Relaxed point defects in Sr3Sb2O6 (R-3)

Each is one defect in a periodic cell, named by the atoms that it adds and removes. Nearby atoms may have rearranged, and its site needn't be the most stable one. Unless it was free, the lattice is the bulk crystal's, which may come from another functional.

Ag in place of one Sr atom (AgO36Sb12Sr17, charge +1), loosely relaxed in HSE06:
66
Lattice="-2.9516 -8.5206 6.3799 -8.8548 1.7041 6.3799 -8.8548 -1.7041 -6.3799" pbc="T T T"
O -10.588 -2.261 -4.695
O -12.367 -1.747 -1.853
O -6.406 -1.724 -1.773
O -10.098 -3.774 -1.745
Ag -8.803 -1.747 -1.627
Sb -11.833 -3.394 -0.988
Sb -5.943 -3.447 -0.992
Sr -14.708 -5.18 0.001
Sr -8.961 -5.216 0.009
Sr -5.795 -0.051 0.03
Sr -11.82 -0.041 0.005
Sr -11.795 -10.053 0.086
Sb -14.658 -1.756 0.886
Sb -2.982 -1.781 0.906
Sb -8.823 -1.67 1.07
O -11.112 -8.185 1.557
O -16.287 -1.125 1.663
O -7.665 -6.534 1.775
O -4.752 -5.501 1.795
O -14.283 -3.43 1.789
O -8.233 -3.356 1.777
O -2.421 -3.429 1.763
O -4.649 -1.335 1.811
O -13.406 -0.564 1.791
O -7.649 -0.32 1.779
O -13.593 -6.523 1.857
O -10.777 -5.28 1.869
O -10.526 -1.296 1.865
Sb -11.824 -6.734 2.506
Sr -14.742 -8.76 2.64
Sr -8.935 -8.815 2.62
Sr -5.807 -3.413 2.733
Sr -11.913 -3.195 2.677
Sr -17.751 -2.839 2.66
Sr -15.083 -5.117 3.564
Sr -2.816 -5.132 3.596
Sr -8.773 -5 3.603
Sr -11.799 0.038 3.706
Sr -5.92 0.009 3.673
O -12.731 -8.013 4.1
O -10.31 -7.035 4.102
O -12.377 -5.403 4.232
O -7.094 -8.118 4.523
O -15.943 -7.267 4.529
O -4.162 -7.093 4.547
O -6.472 -5.128 4.539
O -18.216 -5.229 4.621
O -4.048 -3.103 4.606
O -16.002 -3.001 4.552
O -10.039 -3.001 4.597
O -13.066 -2.107 4.585
O -7.139 -2.061 4.554
O -9.439 -0.005 4.593
Sb -5.908 -6.801 5.33
Sb -17.66 -6.917 5.383
Sb -11.787 -6.874 5.369
Sb -8.85 -1.671 5.397
Sr -11.813 -3.387 6.379
Sb -8.891 -5.182 7.325
Sb -14.773 -5.117 7.366
O -14.154 -6.802 8.119
O -10.663 -4.894 8.075
O -7.798 -3.778 8.058
O -8.263 -6.809 8.176
Sr -11.835 -6.831 9.184
O -10.027 -6.458 10.927

Ag in place of one Sr atom (AgO36Sb12Sr17, atomic moments summing to 0.9 μB), loosely relaxed in HSE06:
66
Lattice="-2.9516 -8.5206 6.3799 -8.8548 1.7041 6.3799 -8.8548 -1.7041 -6.3799" pbc="T T T"
Ag -8.961 -1.638 -2.926
O -9.991 -3.517 -1.927
O -12.457 -1.723 -1.763
O -6.129 -1.729 -1.804
Sb -11.721 -3.356 -1.042
Sb -5.85 -3.449 -1.009
Sr -14.766 -5.075 -0.007
Sr -8.816 -5.052 0.003
Sr -5.884 -0.007 0.009
Sr -0.027 -0.018 -0.007
Sb -3.047 -1.802 0.939
Sb -14.78 -1.669 1.03
Sb -8.839 -1.703 1.022
Sb -11.826 -6.835 1.07
O -1.892 -0.408 1.595
O -7.669 -6.478 1.809
O -13.551 -6.439 1.819
O -10.639 -5.518 1.815
O -4.748 -5.522 1.828
O -16.564 -5.432 1.838
O -2.397 -3.411 1.808
O -14.164 -3.342 1.779
O -10.578 -1.351 1.828
O -4.713 -1.388 1.843
O -13.565 -0.372 1.768
O -7.695 -0.354 1.836
O -11.335 -8.542 1.88
O -8.295 -3.375 1.866
O -16.485 -1.24 1.877
Sr -14.702 -8.62 2.712
Sr -11.768 -3.41 2.723
Sr -5.899 -3.412 2.729
Sr -17.718 -3.266 2.747
Sr -8.941 -8.592 2.764
Sr -2.933 -5.143 3.622
Sr -5.927 0.033 3.647
Sr -14.79 -5.1 3.664
Sr -8.813 -5.138 3.686
Sr -11.913 0.003 3.7
O -12.912 -8.297 4.501
O -12.369 -5.241 4.533
O -15.908 -3.034 4.547
O -7.051 -8.064 4.592
O -10.052 -7.169 4.578
O -15.981 -7.143 4.594
O -4.154 -7.134 4.59
O -18.299 -5.101 4.61
O -6.433 -5.093 4.554
O -9.999 -3.066 4.593
O -4.015 -3.044 4.61
O -13.005 -2.201 4.551
O -7.122 -2.015 4.582
O -9.483 -0.042 4.572
Sb -11.81 -6.914 5.323
Sb -17.723 -6.798 5.385
Sb -5.881 -6.756 5.397
Sb -8.869 -1.698 5.378
Sr -14.727 -8.516 6.393
Sr -11.8 -3.493 6.374
Sb -14.785 -5.131 7.403
Sb -8.818 -5.108 7.417
O -14.222 -6.796 8.224
O -8.231 -6.775 8.218
O -10.584 -4.837 8.181
Sr -11.86 -6.843 9.115
O -10.032 -6.411 10.941

Ag in place of one Sr atom (AgO36Sb12Sr17, charge -1), loosely relaxed in HSE06:
66
Lattice="-2.9516 -8.5206 6.3799 -8.8548 1.7041 6.3799 -8.8548 -1.7041 -6.3799" pbc="T T T"
O -12.304 -1.725 -1.898
O -10.095 -3.812 -1.785
O -6.4 -1.749 -1.779
Ag -8.83 -1.742 -1.577
Sb -5.912 -3.46 -1.004
Sb -11.822 -3.378 -1.022
Sr -11.81 -10.217 0.012
Sr -8.845 -5.146 -0.015
Sr -11.764 -0.007 -0.027
Sb -11.892 -6.65 0.883
Sb -3.036 -1.834 0.868
Sb -14.607 -1.698 0.894
Sb -8.829 -1.722 1.125
O -11.44 -8.364 1.613
O -16.314 -1.229 1.628
O -1.794 -0.576 1.602
O -7.708 -6.589 1.836
O -13.588 -6.38 1.793
O -4.781 -5.516 1.815
O -10.661 -5.438 1.787
O -16.627 -5.344 1.811
O -14.171 -3.361 1.792
O -2.432 -3.441 1.781
O -4.714 -1.392 1.752
O -13.517 -0.37 1.79
O -7.665 -0.361 1.847
O -8.253 -3.405 1.875
O -10.57 -1.376 1.872
Sr -14.375 -8.696 2.669
Sr -9.23 -8.737 2.66
Sr -5.879 -3.414 2.737
Sr -17.707 -3.006 2.663
Sr -11.829 -3.418 2.757
Sr -8.827 -5.188 3.645
Sr -14.862 -5.15 3.618
Sr -2.862 -5.078 3.646
Sr -5.802 0.053 3.613
Sr -11.896 0.049 3.651
O -10.067 -7.172 4.522
O -4.127 -7.102 4.53
O -15.94 -3.035 4.517
O -4.145 -2.972 4.532
O -7.146 -1.982 4.55
O -9.511 -0.027 4.53
O -12.931 -8.16 4.589
O -7.021 -8.104 4.646
O -15.974 -7.19 4.6
O -18.269 -5.189 4.642
O -12.4 -5.178 4.561
O -6.464 -5.118 4.568
O -10.009 -3.069 4.581
O -13.046 -2.103 4.559
Sb -8.892 -1.674 5.344
Sb -17.713 -6.884 5.402
Sb -11.775 -6.825 5.369
Sb -5.835 -6.765 5.386
Sr -8.828 -8.482 6.36
Sr -11.816 -3.477 6.384
Sr -5.96 -3.35 6.366
Sb -14.815 -5.147 7.415
Sb -8.816 -5.084 7.43
O -14.155 -6.804 8.171
O -8.151 -6.746 8.19
O -10.583 -4.827 8.198
Sr -11.82 -6.819 9.124
O -10.006 -6.485 10.912

Ag in place of one Sr atom (AgO36Sb12Sr17, charge -2, atomic moments summing to 0.5 μB), relaxed in HSE06:
66
Lattice="-2.9516 -8.5206 6.3799 -8.8548 1.7041 6.3799 -8.8548 -1.7041 -6.3799" pbc="T T T"
O -12.198 -1.762 -1.95
O -10.378 -4.334 -1.816
O -5.769 -1.681 -1.848
Ag -8.844 -1.711 -1.55
Sb -11.872 -3.428 -1.016
Sb -5.916 -3.437 -1.045
Sr -8.833 -5.151 -0.054
Sr -11.704 -0.041 -0.009
Sb -3.036 -1.862 0.815
Sb -14.568 -1.687 0.822
Sb -11.962 -6.577 0.873
Sb -8.843 -1.727 1.163
O -16.241 -1.069 1.543
O -11.625 -8.34 1.565
O -1.734 -0.665 1.568
O -2.44 -3.463 1.721
O -4.693 -1.407 1.723
O -13.461 -0.396 1.722
O -7.735 -6.619 1.821
O -13.63 -6.282 1.811
O -4.827 -5.505 1.8
O -10.674 -5.436 1.778
O -16.677 -5.318 1.849
O -14.205 -3.328 1.773
O -7.642 -0.363 1.832
O -8.258 -3.421 1.876
O -10.578 -1.398 1.936
Sr -9.448 -8.909 2.614
Sr -14.207 -8.73 2.647
Sr -17.725 -2.716 2.643
Sr -5.893 -3.417 2.73
Sr -11.857 -3.422 2.791
Sr -14.928 -5.157 3.646
Sr -8.84 -5.24 3.616
Sr -5.734 0.027 3.576
Sr -2.717 -4.937 3.696
Sr -12.067 0.088 3.698
O -15.944 -3.003 4.422
O -10.07 -7.231 4.489
O -4.04 -6.969 4.513
O -7.207 -1.918 4.523
O -9.612 0.001 4.524
O -12.967 -8.078 4.623
O -12.363 -5.187 4.562
O -6.501 -5.06 4.568
O -10.006 -3.086 4.606
O -4.351 -2.883 4.589
O -15.964 -7.239 4.684
O -13.04 -2.272 4.651
O -6.881 -7.997 4.775
O -18.23 -5.311 4.781
Sb -8.943 -1.635 5.332
Sb -11.742 -6.813 5.384
Sb -5.726 -6.622 5.42
Sb -17.709 -7.016 5.479
Sr -8.761 -8.458 6.325
Sr -11.818 -3.532 6.417
Sr -6.068 -3.299 6.38
Sb -14.839 -5.154 7.403
Sb -8.825 -5.084 7.47
O -14.162 -6.797 8.175
O -8.092 -6.734 8.198
O -10.576 -4.844 8.273
Sr -11.844 -6.812 9.144
O -9.985 -6.583 10.906
Sr -11.838 -6.785 12.693

Ag in place of one Sr atom (AgO36Sb12Sr17, charge -3), relaxed in HSE06:
66
Lattice="-2.9516 -8.5206 6.3799 -8.8548 1.7041 6.3799 -8.8548 -1.7041 -6.3799" pbc="T T T"
O -12.167 -1.752 -1.969
O -10.427 -4.398 -1.852
O -5.539 -1.618 -1.844
Ag -8.646 -1.875 -1.566
Sb -6.078 -3.381 -1.141
Sb -11.862 -3.421 -1.034
Sr -8.819 -5.11 -0.078
Sr -11.681 -0.037 0.003
Sb -3.034 -1.871 0.797
Sb -14.542 -1.687 0.758
Sb -11.96 -6.571 0.862
Sb -8.928 -1.66 1.21
O -16.232 -1.107 1.466
O -1.728 -0.672 1.545
O -11.656 -8.343 1.554
O -2.419 -3.463 1.702
O -14.191 -3.327 1.706
O -4.676 -1.408 1.725
O -13.481 -0.387 1.695
O -7.693 -6.534 1.781
O -13.613 -6.266 1.819
O -4.8 -5.48 1.84
O -10.674 -5.433 1.764
O -16.662 -5.357 1.852
O -8.316 -3.372 1.876
O -7.632 -0.364 1.886
O -10.654 -1.378 2.061
Sr -14.135 -8.757 2.649
Sr -9.528 -9.041 2.666
Sr -5.938 -3.391 2.701
Sr -17.691 -2.704 2.663
Sr -11.896 -3.418 2.814
Sr -8.86 -5.247 3.592
Sr -5.717 0.028 3.58
Sr -14.899 -5.221 3.679
Sr -2.725 -4.918 3.67
Sr -12.072 0.087 3.702
O -15.946 -3.174 4.387
O -10.059 -7.257 4.465
O -4.025 -6.952 4.519
O -6.507 -5.036 4.544
O -7.214 -1.915 4.545
O -9.601 0.009 4.548
O -13.018 -8.003 4.622
O -12.292 -5.191 4.582
O -10.015 -3.084 4.63
O -4.389 -2.83 4.589
O -13.158 -2.32 4.626
O -6.842 -7.958 4.824
O -15.997 -7.225 4.768
O -18.297 -5.329 4.836
Sb -11.715 -6.838 5.39
Sb -5.703 -6.567 5.428
Sb -8.948 -1.636 5.355
Sb -17.752 -7.02 5.537
Sr -8.752 -8.478 6.32
Sr -11.881 -3.496 6.386
Sr -6.075 -3.306 6.382
Sb -14.796 -5.117 7.398
Sb -8.827 -5.101 7.462
O -14.153 -6.773 8.182
O -8.088 -6.742 8.207
O -10.579 -4.846 8.258
Sr -11.835 -6.804 9.153
O -9.985 -6.592 10.915
Sr -11.847 -6.788 12.675
